Relaxed point defects in Mg5Rh3 (I4/mmm)

Each is one defect in a periodic cell, named by the atoms that it adds and removes. Nearby atoms may have rearranged, and its site needn't be the most stable one. Unless it was free, the lattice is the bulk crystal's, which may come from another functional.

One Rh vacancy (Mg30Rh17), relaxed in r2SCAN:
47
Lattice="6.693 2.231 6.3884 2.231 -6.693 -6.3884 2.231 6.693 -6.3884" pbc="T T T"
Rh 4.468 0.001 -9.559
Mg 4.466 -2.299 -8.126
Mg 6.743 -0.001 -8.108
Mg 4.46 2.303 -8.129
Rh 4.46 -4.458 -6.391
Rh 8.919 0.003 -6.377
Mg 6.791 2.346 -6.383
Rh 4.464 4.458 -6.386
Mg 2.181 0.001 -4.669
Mg 4.458 2.299 -4.651
Mg 2.24 -4.49 -4.624
Mg 4.464 -2.303 -4.648
Mg 6.754 -0.005 -4.65
Mg 8.951 2.23 -4.623
Mg 2.235 4.491 -4.619
Mg 6.693 4.489 -4.629
Mg 4.461 6.695 -4.625
Rh 2.235 -2.212 -3.266
Rh 2.238 2.211 -3.253
Rh 6.675 2.222 -3.261
Rh 6.679 -2.224 -3.238
Rh 4.456 -0.001 -3.218
Rh 6.7 6.695 -3.198
Rh 4.458 -4.482 -3.123
Rh 8.942 0.009 -3.128
Rh 4.455 4.482 -3.135
Rh 8.938 4.455 -3.15
Mg 8.924 -2.258 -1.759
Mg 4.453 -2.203 -1.765
Mg 2.232 -0.002 -1.763
Mg 6.666 0.001 -1.765
Mg 4.458 2.202 -1.77
Mg 6.699 4.449 -1.767
Mg 8.94 6.716 -1.758
Mg 6.718 -4.45 -1.747
Mg 8.863 2.236 -1.738
Rh 6.693 -2.231 0
Mg 8.826 -0.115 -0.005
Mg 0.017 -0.001 -0.011
Mg 4.445 0.001 0.011
Rh 6.698 2.228 -0.011
Mg 4.562 4.341 -0.005
Mg 8.824 4.583 0.005
Mg 6.668 -0.012 1.747
Mg 4.446 2.208 1.758
Mg 6.687 4.475 1.767
Rh 6.686 2.229 3.198
